Relaxed structures from a DFT study of these cases:
- an N vacancy with added 2 H near the interface of SiO2 on GaN(1-100)
- an N vacancy near the interface of SiO2 on GaN(1-100)

They can include metastable forms and reference structures, such as a clean host or a free molecule. Learned potentials proposed many of the starting structures, and made any amorphous part.

A periodic cell (Ga80H6N79O70Si35, charge -1), relaxed in r2SCAN:
270
Lattice="12.7344 0 0 0 10.3688 0 -0.7418 0.9081 25.2844" pbc="T T T"
N 10.873 4.684 0.406
Ga 10.902 2.713 0.578
N 1.384 4.737 0.644
N 4.552 4.856 0.572
Ga 10.922 7.914 0.618
Ga 1.387 8.03 0.638
N 10.851 9.871 0.621
N 1.474 10.017 0.593
Ga 1.399 2.783 0.653
N 7.684 4.611 0.676
Ga 7.735 8.02 0.655
Ga 4.588 2.896 0.768
Ga 4.545 8.078 0.804
N 4.621 10.028 0.802
Ga 7.731 2.701 0.92
N 7.697 9.994 0.867
Ga 12.519 0.225 1.476
N 12.513 2.176 1.549
Ga 9.316 5.357 1.526
Ga 12.471 5.41 1.454
Ga 6.149 5.434 1.623
Ga 2.959 5.474 1.571
N 9.329 7.304 1.594
N 12.529 7.361 1.573
Ga 9.346 0.204 1.697
Ga 2.99 0.288 1.68
N 9.401 2.148 1.702
N 2.981 2.237 1.653
N 2.924 7.415 1.669
N 6.158 7.378 1.653
Ga 6.149 0.273 1.81
N 6.107 2.212 1.797
N 12.505 4.775 3.325
N 12.531 9.962 3.348
Ga 12.515 2.814 3.393
N 2.976 4.805 3.406
N 9.341 4.768 3.391
Ga 9.34 7.964 3.432
Ga 12.523 7.998 3.406
Ga 9.372 2.817 3.498
Ga 2.971 2.851 3.48
N 6.148 4.801 3.459
Ga 2.948 8.021 3.494
Ga 6.157 8 3.495
N 9.348 9.922 3.494
N 2.975 9.979 3.478
Ga 6.15 2.853 3.578
N 6.15 9.949 3.576
Ga 1.358 0.242 4.349
N 1.363 2.197 4.349
Ga 1.356 5.421 4.316
Ga 10.942 5.411 4.32
N 10.943 7.359 4.342
Ga 4.548 0.245 4.442
Ga 7.768 0.227 4.428
Ga 10.962 0.218 4.35
N 4.543 2.199 4.429
N 7.774 2.185 4.418
N 10.963 2.174 4.379
Ga 4.552 5.44 4.382
Ga 7.764 5.418 4.369
N 1.357 7.372 4.378
N 4.548 7.385 4.403
N 7.753 7.362 4.384
Ga 1.378 2.825 6.195
Ga 7.772 2.829 6.25
Ga 10.947 2.825 6.211
N 1.381 4.78 6.16
N 4.579 4.787 6.209
N 7.768 4.781 6.205
N 10.94 4.778 6.165
Ga 1.384 8.007 6.219
Ga 7.744 8.006 6.225
Ga 10.938 8.003 6.182
N 1.381 9.963 6.182
N 4.561 9.96 6.249
N 7.756 9.958 6.241
N 10.949 9.958 6.182
Ga 4.568 2.834 6.254
Ga 4.558 8.009 6.255
N -0.205 2.184 7.116
N 2.966 2.179 7.113
N 6.175 2.188 7.146
Ga -0.207 5.414 7.111
Ga 2.972 5.423 7.114
Ga 6.177 5.422 7.144
Ga 9.365 5.42 7.134
N 9.346 7.368 7.091
N 12.525 7.362 7.101
Ga -0.202 10.599 7.116
Ga 2.963 10.593 7.144
Ga 9.361 10.607 7.122
N 9.364 2.193 7.152
N 2.965 7.374 7.168
N 6.154 7.372 7.161
Ga 6.16 10.599 7.157
Ga -0.2 2.834 8.949
Ga 2.993 2.815 8.944
N -0.2 4.781 8.946
N 3.001 4.769 8.928
Ga -0.223 7.992 8.936
Ga 9.343 8.021 8.924
N -0.208 9.951 8.932
N 9.35 9.98 8.939
Ga 6.188 2.831 8.986
Ga 9.36 2.843 9
N 6.204 4.784 8.977
N 9.379 4.786 8.976
Ga 6.147 8.003 9.023
N 2.982 9.943 8.963
N 6.165 9.955 8.974
Ga 2.973 7.997 9.051
N 1.393 2.143 9.802
N 4.591 2.158 9.848
N 10.902 7.367 9.804
Ga 10.945 10.64 9.846
N 7.768 2.209 9.939
N 10.957 2.231 9.907
Ga 1.408 5.405 9.866
Ga 4.586 5.416 9.882
Ga 7.802 5.412 9.931
Ga 10.966 5.433 9.932
N 1.363 7.347 9.913
N 7.778 7.364 9.862
Ga 1.389 10.558 9.879
Ga 4.568 10.563 9.913
Ga 7.758 10.618 9.874
N 4.563 7.366 9.993
Ga 1.466 2.786 11.599
N 1.514 4.715 11.635
Ga 11.091 8.092 11.641
N 10.915 10.058 11.646
Ga 4.593 2.813 11.659
N 4.639 4.765 11.674
Ga 0.787 8.035 11.689
Ga 7.878 8.028 11.667
N 1.385 9.904 11.69
N 4.58 9.913 11.723
N 7.767 9.978 11.675
Ga 7.762 2.852 11.803
Ga 11.005 2.862 11.763
N 7.878 4.792 11.79
N 11.044 4.835 11.812
Ga 4.625 7.974 11.905
N 3.011 2.115 12.502
N -0.11 2.125 12.588
N 9.388 2.194 12.64
Ga 6.22 5.379 12.65
N 6.373 7.323 12.647
N 9.498 7.451 12.632
Ga -0.209 10.536 12.612
Ga 9.355 10.624 12.588
N 6.149 2.126 12.709
Ga 3.066 5.433 12.687
Ga 2.965 10.475 12.697
Ga 6.169 10.521 12.664
Ga 0.013 5.233 12.762
Ga 9.458 5.475 12.806
H 0.622 6.671 13.078
N 3.394 7.27 13.225
H 9.404 2.489 13.619
Si 2.943 2.775 14.131
O 2.873 4.358 14.116
Si 0.104 2.665 14.241
O 6.027 4.402 14.176
O 6.208 9.532 14.2
O -0.21 9.632 14.185
O 9.367 9.793 14.186
H 2.899 10.153 14.178
Si 5.812 2.827 14.31
O -0.152 4.239 14.28
Si 6.522 7.96 14.297
Si 9.419 8.194 14.253
O 9.401 5.061 14.599
O 1.571 2.189 14.773
O 4.338 2.315 14.804
H 0.486 7.309 14.886
Si 3.828 7.426 14.924
O 8.012 7.642 14.882
O 10.763 7.73 15.013
O 11.725 1.847 15.079
O 5.429 7.088 15.109
Si 12.267 8.387 15.146
O 6.757 2.176 15.417
O 2.902 6.421 15.803
O 3.82 8.853 15.784
Si 9.353 4.723 16.168
O 10.348 3.503 16.508
Si 11.392 2.317 16.58
O 7.917 4.141 16.643
O -0.279 8.75 16.714
Si 7.289 2.678 16.851
O 8.238 1.421 17.171
O 0.013 2.852 17.28
O 9.722 5.866 17.267
O 10.814 1.08 17.44
Si 2.559 6.389 17.382
Si 3.724 9.093 17.387
O 2.481 10.14 17.538
O 0.963 6.551 17.647
O 3.313 7.663 18.037
Si -0.005 7.815 18.001
O 6.246 2.86 18.06
O 3.139 5.049 18.068
Si 9.381 0.977 18.179
O 4.986 9.555 18.331
Si 10.027 6.437 18.743
O 11.372 7.304 18.66
O 9.196 9.837 18.659
Si 0.309 2.581 18.843
Si 1.577 10.124 18.882
O 0.648 1.031 19.036
O 0.701 8.786 19.068
O 8.789 7.359 19.224
O 4.018 2.83 19.276
Si 2.975 4.052 19.328
O 9.297 2.024 19.418
O 1.49 3.499 19.353
Si 5.596 2.568 19.499
O 11.759 2.973 19.717
Si 8.611 8.851 19.791
Si 5.614 9.838 19.83
O 5.861 1.057 19.957
O 10.285 5.392 19.968
O 7.042 9.109 20.012
O 2.645 10.072 20.073
Si 10.509 2.296 20.456
O 6.181 3.506 20.694
O 3.168 4.777 20.746
O 3.219 7.361 20.746
O 10.995 0.852 20.964
Si 3.152 8.942 21.096
O 4.732 9.357 21.129
O 5.461 5.989 21.171
O 9.479 9.061 21.16
O 8.079 5.245 21.251
Si 9.664 4.934 21.389
Si 3.849 6.05 21.418
Si 6.549 4.831 21.534
O 9.956 3.344 21.553
O 12.066 8.891 21.822
Si 10.751 9.852 21.787
O 2.048 8.975 22.261
O 10.319 5.651 22.726
Si 0.566 9.189 22.853
O 3.457 5.959 23.005
O 0.323 10.788 23.137
O 6.471 4.696 23.159
O 10.524 10.385 23.293
O 2.641 0.884 23.807
O 8.218 11.05 23.79
O 8.234 6.516 23.89
O 5.436 11.101 23.864
Si 9.84 6.411 24.088
O 5.615 6.89 24.145
Si 1.103 1.254 24.248
Si 6.83 5.848 24.232
O 0.488 8.342 24.219
Si 9.755 1.018 24.261
O 10.118 2.579 24.35
O 0.781 2.817 24.339
Si 4.017 6.687 24.324
O 10.377 7.887 24.331
H 7.09 8.739 24.432
Si 6.873 1.19 24.513
Si 4.033 1.314 24.476
O 4.065 2.91 24.51
O 3.46 8.165 24.508
O 6.995 2.765 24.625
H 0.669 6.004 24.969

A periodic cell (Ga80H6N79O70Si35, charge -1), relaxed in r2SCAN:
270
Lattice="12.7344 0 0 0 10.3688 0 -0.7418 0.9081 25.2844" pbc="T T T"
N 10.884 4.702 0.401
Ga 10.908 2.729 0.585
N 1.39 4.743 0.648
N 4.561 4.855 0.59
Ga 10.928 7.93 0.637
Ga 1.391 8.036 0.631
N 10.859 9.885 0.631
N 1.478 10.024 0.592
Ga 1.405 2.788 0.661
N 7.697 4.614 0.682
Ga 7.741 8.023 0.671
Ga 4.594 2.895 0.78
Ga 4.55 8.079 0.815
N 4.629 10.029 0.812
Ga 7.738 2.703 0.927
N 7.705 9.996 0.88
Ga 12.526 0.233 1.484
Ga 9.328 5.363 1.532
Ga 12.478 5.417 1.459
N 12.517 2.184 1.555
Ga 6.16 5.434 1.633
Ga 2.963 5.478 1.58
N 9.336 7.311 1.608
N 12.537 7.369 1.579
Ga 9.354 0.212 1.709
Ga 2.994 0.288 1.686
N 2.985 2.238 1.659
N 9.408 2.156 1.71
N 2.924 7.419 1.673
N 6.163 7.378 1.664
Ga 6.155 0.275 1.821
N 6.114 2.213 1.807
N 12.504 4.778 3.329
Ga 12.515 2.817 3.401
N 2.973 4.804 3.412
N 9.346 4.771 3.397
Ga 9.345 7.968 3.448
Ga 12.526 8 3.416
N 12.531 9.965 3.355
Ga 9.374 2.82 3.508
Ga 2.969 2.85 3.487
N 6.151 4.801 3.466
Ga 2.941 8.02 3.501
Ga 6.157 8 3.506
N 9.351 9.926 3.504
N 2.97 9.978 3.484
Ga 6.15 2.852 3.588
N 6.148 9.948 3.587
Ga 1.353 5.42 4.325
Ga 10.945 5.414 4.33
Ga 1.355 0.24 4.361
Ga 4.542 0.242 4.448
Ga 7.768 0.227 4.435
Ga 10.964 0.219 4.364
N 1.361 2.195 4.356
N 4.541 2.195 4.433
N 7.775 2.185 4.424
N 10.965 2.175 4.389
Ga 4.549 5.437 4.384
Ga 7.766 5.419 4.373
N 1.353 7.371 4.393
N 4.543 7.382 4.405
N 7.756 7.362 4.391
N 10.949 7.362 4.361
Ga 1.369 2.819 6.205
Ga 10.947 2.824 6.222
N 1.37 4.774 6.165
N 4.57 4.779 6.207
N 7.766 4.778 6.207
N 10.94 4.778 6.174
Ga 1.37 7.999 6.24
Ga 7.742 8.005 6.23
Ga 10.948 8.002 6.208
N 1.369 9.956 6.192
N 7.75 9.956 6.247
N 10.947 9.957 6.196
Ga 4.556 2.827 6.259
Ga 7.767 2.827 6.255
Ga 4.542 8.004 6.258
N 4.546 9.954 6.255
N -0.21 2.177 7.13
N 2.957 2.167 7.119
N 6.167 2.182 7.144
Ga -0.21 5.413 7.13
Ga 2.963 5.41 7.116
Ga 6.169 5.415 7.137
Ga 9.362 5.417 7.137
N 6.144 7.365 7.15
N 9.345 7.366 7.099
Ga -0.205 10.59 7.141
Ga 9.354 10.607 7.127
N 9.36 2.194 7.158
N 2.955 7.361 7.177
N 12.522 7.363 7.155
Ga 2.946 10.582 7.158
Ga 6.147 10.594 7.154
N 2.99 4.746 8.923
Ga 9.335 8.021 8.922
N 9.335 9.98 8.945
Ga -0.201 2.821 8.966
Ga 2.968 2.79 8.956
Ga 6.172 2.823 8.982
Ga 9.353 2.851 9.005
N -0.206 4.772 8.96
N 6.191 4.774 8.966
N 9.372 4.793 8.977
Ga -0.198 7.988 9.021
Ga 6.123 7.995 9.003
N -0.226 9.943 8.96
N 2.957 9.92 8.973
N 6.142 9.946 8.969
Ga 2.94 7.973 9.063
N 1.379 2.088 9.82
N 4.578 2.142 9.846
N 7.754 7.361 9.84
N 10.893 7.376 9.845
Ga 10.927 10.662 9.847
N 7.755 2.206 9.932
N 10.945 2.245 9.919
Ga 1.405 5.4 9.875
Ga 4.574 5.396 9.868
Ga 7.785 5.408 9.917
Ga 10.961 5.428 9.95
Ga 1.369 10.486 9.937
Ga 4.543 10.549 9.907
Ga 7.734 10.619 9.862
N 1.364 7.334 10
N 4.546 7.347 9.981
Ga 1.436 2.763 11.605
N 1.531 4.669 11.623
Ga 7.766 8.032 11.636
Ga 10.822 8.15 11.614
N 10.864 10.079 11.644
Ga 4.571 2.789 11.655
N 4.638 4.741 11.66
N 1.354 9.776 11.746
N 4.535 9.9 11.718
N 7.719 9.982 11.665
Ga 7.74 2.848 11.792
Ga 11.01 2.9 11.781
N 7.85 4.784 11.769
N 11.046 4.869 11.818
Ga 4.587 7.967 11.875
Ga 1.232 7.758 12.084
H 12.123 7.874 12.357
N 2.99 2.1 12.511
N -0.13 2.094 12.592
N 9.369 2.213 12.639
Ga 6.205 5.351 12.644
N 6.291 7.303 12.626
N 9.328 7.444 12.616
Ga -0.23 10.48 12.617
Ga 9.303 10.651 12.583
N 6.128 2.108 12.703
Ga 3.064 5.372 12.651
Ga 0.108 5.469 12.746
Ga 2.926 10.471 12.713
Ga 6.122 10.515 12.653
Ga 9.436 5.471 12.769
N 3.289 7.274 13.184
H 9.369 2.51 13.617
Si 2.939 2.772 14.138
O 2.94 4.359 14.127
Si 0.096 2.735 14.208
O -0.105 4.317 14.183
O 6.031 4.368 14.17
Si 9.285 8.178 14.225
O -0.19 9.538 14.165
O 6.13 9.511 14.182
O 9.281 9.784 14.165
H 2.881 10.159 14.198
Si 5.799 2.796 14.308
Si 6.43 7.939 14.272
O 9.324 5.1 14.561
O 1.548 2.236 14.776
O 4.325 2.283 14.809
Si 3.754 7.402 14.917
O 7.901 7.634 14.894
O 5.344 7.023 15.045
O 10.647 7.729 14.954
O 11.706 1.959 15.085
O 6.734 2.126 15.418
Si 11.818 8.809 15.386
O 3.816 8.842 15.728
O 2.894 6.404 15.868
Si 9.257 4.78 16.128
O 0.143 7.848 16.168
H 11.246 9.738 16.348
O 10.303 3.614 16.497
Si 11.379 2.463 16.578
O 7.831 4.16 16.571
Si 7.26 2.688 16.832
O 8.272 1.497 17.191
O 9.543 5.921 17.242
O -0.005 3.029 17.256
Si 3.787 9.147 17.323
O 2.575 10.229 17.435
O 10.845 1.244 17.492
Si 2.754 6.361 17.486
Si 0.128 7.561 17.756
O 1.212 6.379 17.982
O 3.436 7.726 18.03
O 6.231 2.866 18.053
Si 9.411 1.101 18.219
O 3.472 5.076 18.161
O 5.061 9.65 18.233
O 11.457 7.16 18.392
O 0.485 8.94 18.505
Si 10.047 6.458 18.672
O 9.219 9.965 18.705
Si 1.524 10.144 18.662
Si 0.37 2.682 18.786
O 0.739 1.131 18.906
O 1.583 3.597 19.218
O 8.918 7.468 19.213
O 9.352 2.157 19.448
O 4.057 2.751 19.352
Si 3.095 4.039 19.353
Si 5.652 2.553 19.517
O 11.871 3.03 19.752
Si 8.65 8.93 19.8
Si 5.649 9.85 19.761
O 10.313 5.447 19.929
O 2.427 9.83 19.935
O 5.976 1.049 19.961
O 7.055 9.081 19.985
Si 10.593 2.38 20.47
O 6.244 3.513 20.689
O 3.22 4.695 20.814
O 3.209 7.281 20.751
O 11.039 0.915 20.962
Si 3.102 8.874 21.01
O 4.653 9.385 20.973
O 8.115 5.284 21.23
O 5.479 5.98 21.197
O 9.49 9.149 21.182
Si 9.708 5.005 21.367
Si 6.596 4.84 21.534
Si 3.867 6.001 21.456
O 10.053 3.43 21.569
O -0.637 8.938 21.791
Si 10.788 9.917 21.786
O 2.087 8.977 22.254
O 10.343 5.74 22.702
Si 0.6 9.21 22.836
O 3.463 5.938 23.037
O 0.358 10.809 23.119
O 6.533 4.694 23.158
O 10.564 10.433 23.297
O 2.655 0.892 23.818
O 8.233 11.046 23.803
O 8.247 6.541 23.899
O 5.448 11.097 23.873
Si 9.854 6.45 24.087
O 5.624 6.877 24.144
Si 6.852 5.852 24.238
O 0.502 8.365 24.203
Si 9.766 1.034 24.272
Si 1.117 1.266 24.251
O 0.791 2.827 24.344
Si 4.028 6.682 24.344
O 10.384 7.926 24.342
O 10.113 2.598 24.358
H 7.084 8.738 24.449
Si 6.885 1.186 24.524
Si 4.048 1.316 24.487
O 4.084 2.912 24.522
O 3.472 8.16 24.521
O 7.002 2.761 24.636
H 0.677 6.005 24.972

A periodic cell (Ga80H6N79O70Si35, charge -1), relaxed in r2SCAN:
270
Lattice="12.7344 0 0 0 10.3688 0 -0.7418 0.9081 25.2844" pbc="T T T"
N 10.875 4.702 0.395
Ga 10.901 2.731 0.572
Ga 1.399 2.796 0.647
N 1.386 4.751 0.64
N 4.557 4.866 0.587
Ga 10.923 7.931 0.612
Ga 1.386 8.044 0.634
Ga 7.732 8.032 0.65
N 10.851 9.889 0.615
N 1.474 10.03 0.585
N 7.688 4.625 0.674
Ga 4.588 2.906 0.768
Ga 4.545 8.09 0.803
N 4.622 10.04 0.798
Ga 7.729 2.713 0.912
N 7.696 10.004 0.862
Ga 12.471 5.425 1.448
Ga 12.519 0.24 1.469
N 12.511 2.19 1.542
Ga 9.319 5.371 1.52
N 2.98 2.249 1.649
Ga 6.153 5.446 1.628
Ga 2.958 5.487 1.573
N 9.327 7.318 1.584
N 12.528 7.375 1.568
Ga 9.344 0.218 1.69
Ga 2.99 0.3 1.674
N 9.399 2.163 1.695
N 2.923 7.428 1.666
N 6.158 7.389 1.652
Ga 6.15 0.285 1.806
N 6.108 2.223 1.795
N 12.498 4.789 3.32
N 12.525 9.976 3.341
Ga 12.509 2.828 3.386
N 2.969 4.817 3.406
N 9.332 4.78 3.385
Ga 9.331 7.977 3.423
Ga 12.518 8.011 3.401
Ga 9.363 2.829 3.492
Ga 2.966 2.864 3.476
N 6.141 4.811 3.46
Ga 2.944 8.034 3.49
Ga 6.153 8.012 3.493
N 9.339 9.935 3.486
N 2.971 9.991 3.472
Ga 6.144 2.864 3.575
N 6.144 9.96 3.572
Ga 10.952 0.23 4.339
Ga 1.353 0.255 4.341
N 1.356 2.211 4.343
Ga 1.349 5.435 4.313
Ga 10.933 5.423 4.312
N 10.933 7.37 4.328
Ga 7.761 0.236 4.425
Ga 4.543 0.257 4.437
N 4.536 2.211 4.426
N 7.766 2.195 4.414
N 10.955 2.186 4.369
Ga 7.755 5.43 4.366
Ga 4.544 5.451 4.382
N 1.352 7.385 4.371
N 4.544 7.396 4.399
N 7.748 7.373 4.383
Ga 1.368 2.841 6.188
Ga 7.755 2.836 6.246
Ga 10.931 2.835 6.201
N 1.369 4.795 6.157
N 4.563 4.797 6.21
N 7.747 4.788 6.199
N 10.922 4.787 6.157
Ga 1.376 8.02 6.212
Ga 7.732 8.014 6.228
Ga 10.92 8.013 6.165
N 1.374 9.977 6.173
N 4.553 9.971 6.245
N 7.742 9.966 6.239
N 10.933 9.968 6.168
Ga 4.556 2.845 6.251
Ga 4.553 8.021 6.251
N 2.953 2.195 7.111
N 6.16 2.195 7.147
N 9.349 2.196 7.142
N 12.516 2.199 7.101
Ga 2.959 5.439 7.116
Ga 6.161 5.429 7.147
Ga 9.342 5.426 7.122
Ga 12.51 5.427 7.098
N 9.336 7.375 7.091
N 12.505 7.372 7.069
Ga 2.956 10.608 7.138
Ga 9.349 10.611 7.117
Ga 12.518 10.616 7.092
N 2.963 7.389 7.16
N 6.143 7.381 7.169
Ga 6.148 10.605 7.161
Ga -0.226 2.844 8.934
Ga 2.978 2.834 8.942
N -0.224 4.79 8.937
N 2.977 4.788 8.937
Ga -0.24 8.015 8.896
Ga 9.332 8.021 8.929
N -0.22 9.971 8.9
N 9.334 9.978 8.935
Ga 6.165 2.835 8.989
Ga 9.332 2.835 8.99
N 6.174 4.789 8.979
N 9.339 4.78 8.957
Ga 2.97 8.021 9.041
Ga 6.134 8.004 9.038
N 2.973 9.968 8.959
N 6.149 9.956 8.979
N 1.37 2.191 9.802
Ga 1.381 5.455 9.848
N 1.331 7.385 9.82
N 10.904 7.37 9.796
Ga 10.94 10.612 9.838
N 4.569 2.162 9.853
N 7.744 2.205 9.939
N 10.933 2.208 9.883
Ga 4.562 5.43 9.896
Ga 7.771 5.404 9.935
Ga 10.923 5.435 9.885
N 7.771 7.357 9.87
Ga 1.366 10.596 9.85
Ga 4.555 10.565 9.926
Ga 7.745 10.614 9.873
N 4.549 7.38 10.026
Ga 1.415 2.858 11.595
N 1.345 9.93 11.632
N 10.946 9.975 11.629
Ga 4.561 2.816 11.664
Ga 10.953 2.842 11.724
N 1.442 4.838 11.67
N 4.599 4.763 11.681
Ga 0.939 8.001 11.665
Ga 7.896 8.018 11.677
Ga 11.132 7.98 11.664
N 4.567 9.913 11.746
N 7.765 9.966 11.674
Ga 7.727 2.833 11.809
N 7.82 4.773 11.794
N 10.927 4.803 11.75
Ga 4.678 7.976 11.971
N 2.952 2.141 12.488
N -0.154 2.151 12.557
N 9.363 2.152 12.615
Ga -0.153 5.346 12.625
N 9.508 7.426 12.64
Ga -0.208 10.54 12.592
Ga 9.375 10.581 12.557
N 6.114 2.116 12.722
Ga 6.173 5.382 12.679
Ga 3.067 5.479 12.741
H 1.708 7.264 12.738
N 6.436 7.316 12.699
Ga 2.921 10.481 12.678
Ga 6.169 10.514 12.682
Ga 9.382 5.453 12.803
N 3.702 7.158 13.39
H 9.407 2.432 13.597
Si 2.88 2.793 14.121
O 2.81 4.372 14.128
O -0.158 9.508 14.098
Si 0.042 2.763 14.184
O -0.193 4.353 14.167
O 5.975 4.384 14.195
O 6.273 9.532 14.218
O 9.454 9.786 14.169
H 2.83 10.136 14.158
Si 5.754 2.809 14.324
Si 9.478 8.189 14.252
H 0.346 7.025 14.402
Si 6.613 7.965 14.35
O 9.368 4.995 14.585
O 1.484 2.246 14.748
O 4.266 2.307 14.792
O 8.103 7.66 14.924
O 11.651 1.947 15.012
O 10.791 7.69 15.04
Si -0.39 8.191 14.96
Si 4.03 7.353 15.054
O 5.635 7.102 15.296
O 6.661 2.131 15.448
O 3.917 8.821 15.827
O 3.118 6.338 15.941
Si 9.293 4.691 16.162
O 0.104 8.388 16.477
Si 11.364 2.323 16.55
O 10.315 3.508 16.565
O 7.858 4.098 16.616
Si 7.247 2.634 16.859
O 8.238 1.404 17.148
O -0.002 2.829 17.238
O 9.621 5.852 17.245
O 10.813 1.041 17.365
Si 3.796 9.108 17.413
Si 2.765 6.336 17.514
O 2.542 10.146 17.522
O 1.165 6.379 17.807
Si 0.148 7.646 17.906
O 6.248 2.794 18.108
O 3.405 7.695 18.118
Si 9.398 0.995 18.151
O 3.423 5.05 18.236
O 5.049 9.608 18.346
O 11.456 7.189 18.445
Si 10.065 6.427 18.681
O 9.193 9.887 18.701
Si 0.356 2.568 18.789
Si 1.586 10.09 18.827
O 0.67 8.771 18.926
O 0.679 1.014 18.992
O 1.577 3.483 19.198
O 8.893 7.4 19.202
O 9.375 2.095 19.345
O 4.068 2.737 19.418
Si 3.062 3.989 19.401
Si 5.658 2.506 19.574
O 11.852 2.981 19.723
Si 8.644 8.859 19.809
O 10.329 5.421 19.942
Si 5.657 9.802 19.863
O 7.064 9.031 20.041
O 2.611 9.978 20.049
O 5.961 1.007 20.053
Si 10.562 2.332 20.423
O 6.268 3.469 20.731
O 3.188 7.282 20.776
O 10.995 0.875 20.942
O 3.122 4.678 20.853
Si 3.143 8.875 21.084
O 4.722 9.296 21.111
O 8.098 5.283 21.221
O 5.432 5.921 21.174
O 9.499 9.076 21.181
Si 9.686 4.969 21.358
O 9.992 3.379 21.514
Si 6.583 4.825 21.537
Si 3.824 5.978 21.461
O 12.085 8.916 21.806
Si 10.772 9.883 21.783
O 2.064 8.957 22.27
O 10.322 5.682 22.708
Si 0.582 9.198 22.848
O 3.449 5.929 23.049
O 0.342 10.799 23.122
O 6.526 4.707 23.162
O 10.546 10.421 23.287
O 2.646 0.898 23.803
O 8.223 11.057 23.785
O 8.241 6.555 23.893
O 5.438 11.11 23.856
Si 9.847 6.436 24.077
O 5.616 6.89 24.134
Si 1.108 1.267 24.241
Si 6.845 5.869 24.233
O 0.487 8.356 24.216
Si 9.757 1.038 24.255
O 10.11 2.601 24.341
O 0.781 2.829 24.333
Si 4.021 6.689 24.341
O 10.389 7.91 24.324
H 7.07 8.754 24.426
Si 6.876 1.196 24.507
Si 4.038 1.327 24.472
O 4.072 2.923 24.509
O 3.464 8.168 24.511
O 6.994 2.77 24.622
H 0.673 6.02 24.966
